Relaxed surfaces of Ti2SiN (P63/mmc)

Miller indices refer to the conventional cell with roughly a = 3.0 Å, c = 12.7 Å. A slab's termination, or an adsorbate's site, needn't be the most stable one. Unless it was free, the lattice is the bulk crystal's, which may come from another functional.

A (10-10) slab (6 N, 6 Si and 12 Ti atoms), relaxed in RPBE:
24
Lattice="3.003 0 0 0 12.922 0 0 0 23.369" pbc="T T F"
Si 1.502 3.231 7.463
Ti 0 1.227 8.33
Ti 0 5.234 8.33
N 1.502 6.473 8.986
N 1.502 12.91 8.986
Ti 0 7.56 9.918
Ti 0 11.823 9.918
Si 0 3.231 9.958
Si 1.502 9.692 10.634
Ti 1.502 1.214 10.849
Ti 1.502 5.247 10.849
N 0 0 11.685
N 0 6.461 11.685
Ti 1.502 7.675 12.52
Ti 1.502 11.708 12.52
Si 1.502 3.231 12.735
Si 0 9.692 13.411
Ti 0 1.099 13.451
Ti 0 5.362 13.451
N 1.502 0.012 14.383
N 1.502 6.449 14.383
Ti 0 7.688 15.039
Ti 0 11.695 15.039
Si 1.502 9.692 15.906

A (10-10) slab with CO added as an adsorbate (1 C, 12 N, 1 O, 12 Si and 24 Ti atoms), relaxed in RPBE with the first 32 atoms held:
50
Lattice="6.0061 0 0 0 12.922 0 0 0 23.369" pbc="T T F"
Si 1.502 3.231 6.213
Si 4.505 3.231 6.213
Ti 0 1.227 7.08
Ti 3.003 1.227 7.08
Ti 0 5.234 7.08
Ti 3.003 5.234 7.08
N 1.502 6.473 7.736
N 4.505 6.473 7.736
N 1.502 12.91 7.736
N 4.505 12.91 7.736
Si 0 3.231 8.708
Si 3.003 3.231 8.708
Ti 0 7.56 8.668
Ti 3.003 7.56 8.668
Ti 0 11.823 8.668
Ti 3.003 11.823 8.668
Si 1.502 9.692 9.384
Si 4.505 9.692 9.384
Ti 1.502 1.214 9.599
Ti 4.505 1.214 9.599
Ti 1.502 5.247 9.599
Ti 4.505 5.247 9.599
N 0 0 10.435
N 3.003 0 10.435
N 0 6.461 10.435
N 3.003 6.461 10.435
Ti 1.502 7.675 11.27
Ti 4.505 7.675 11.27
Ti 1.502 11.708 11.27
Ti 4.505 11.708 11.27
Si 1.502 3.231 11.485
Si 4.505 3.231 11.485
Si 0 9.671 12.105
Ti 0 1.095 12.204
Ti 3.003 1.126 12.183
Ti 3.003 5.341 12.179
Ti 0 5.375 12.212
Si 3.003 9.692 12.23
N 1.485 0.021 13.122
N 4.521 0.021 13.122
N 1.496 6.444 13.104
N 4.51 6.444 13.104
Ti 3.003 7.574 13.809
Ti 0 11.624 13.763
Ti 3.003 11.797 13.792
Ti 0 7.754 13.876
Si 1.724 9.7 14.627
Si 4.283 9.699 14.627
C 0.005 7.222 15.939
O 0.007 6.959 17.07

A (10-10) slab with CO added as an adsorbate (1 C, 12 N, 1 O, 12 Si and 24 Ti atoms), relaxed in RPBE with the first 32 atoms held:
50
Lattice="6.0061 0 0 0 12.922 0 0 0 23.369" pbc="T T F"
Si 1.502 3.231 6.213
Si 4.505 3.231 6.213
Ti 0 1.227 7.08
Ti 3.003 1.227 7.08
Ti 0 5.234 7.08
Ti 3.003 5.234 7.08
N 1.502 6.473 7.736
N 4.505 6.473 7.736
N 1.502 12.91 7.736
N 4.505 12.91 7.736
Si 0 3.231 8.708
Si 3.003 3.231 8.708
Ti 0 7.56 8.668
Ti 3.003 7.56 8.668
Ti 0 11.823 8.668
Ti 3.003 11.823 8.668
Si 1.502 9.692 9.384
Si 4.505 9.692 9.384
Ti 1.502 1.214 9.599
Ti 4.505 1.214 9.599
Ti 1.502 5.247 9.599
Ti 4.505 5.247 9.599
N 0 0 10.435
N 3.003 0 10.435
N 0 6.461 10.435
N 3.003 6.461 10.435
Ti 1.502 7.675 11.27
Ti 4.505 7.675 11.27
Ti 1.502 11.708 11.27
Ti 4.505 11.708 11.27
Si 1.502 3.231 11.485
Si 4.505 3.231 11.485
Si 0.018 9.666 12.039
Ti 0.001 1.092 12.204
Ti 3.004 1.116 12.182
Ti 3.003 5.347 12.181
Ti 5.997 5.367 12.193
Si 2.956 9.661 12.308
N 1.484 6.441 13.04
N 1.488 0.018 13.119
N 4.523 0.02 13.127
N 4.507 6.446 13.122
Ti 0.011 11.606 13.717
Ti 0.025 7.754 13.845
Ti 3.013 11.807 13.805
Ti 2.955 7.494 14.02
Si 4.278 9.727 14.568
Si 1.726 9.844 14.977
C 1.352 8.041 15.438
O 2.294 7.185 15.845

A (10-10) slab (12 N, 12 Si and 24 Ti atoms), relaxed in RPBE with the first 32 atoms held:
48
Lattice="6.0061 0 0 0 12.922 0 0 0 23.369" pbc="T T F"
Si 1.502 3.231 6.213
Si 4.505 3.231 6.213
Ti 0 1.227 7.08
Ti 3.003 1.227 7.08
Ti 0 5.234 7.08
Ti 3.003 5.234 7.08
N 1.502 6.473 7.736
N 4.505 6.473 7.736
N 1.502 12.91 7.736
N 4.505 12.91 7.736
Si 0 3.231 8.708
Si 3.003 3.231 8.708
Ti 0 7.56 8.668
Ti 3.003 7.56 8.668
Ti 0 11.823 8.668
Ti 3.003 11.823 8.668
Si 1.502 9.692 9.384
Si 4.505 9.692 9.384
Ti 1.502 1.214 9.599
Ti 4.505 1.214 9.599
Ti 1.502 5.247 9.599
Ti 4.505 5.247 9.599
N 0 0 10.435
N 3.003 0 10.435
N 0 6.461 10.435
N 3.003 6.461 10.435
Ti 1.502 7.675 11.27
Ti 4.505 7.675 11.27
Ti 1.502 11.708 11.27
Ti 4.505 11.708 11.27
Si 1.502 3.231 11.485
Si 4.505 3.231 11.485
Si 0 9.691 12.077
Ti 0 1.088 12.209
Ti 3.003 1.116 12.189
Ti 3.003 5.345 12.189
Ti 0 5.374 12.209
Si 3.003 9.69 12.225
N 1.487 0.013 13.129
N 4.519 0.013 13.129
N 1.486 6.448 13.129
N 4.52 6.448 13.129
Ti 3.003 7.6 13.8
Ti 0 7.771 13.767
Ti 0 11.612 13.767
Ti 3.003 11.783 13.8
Si 1.707 9.691 14.657
Si 4.299 9.691 14.657
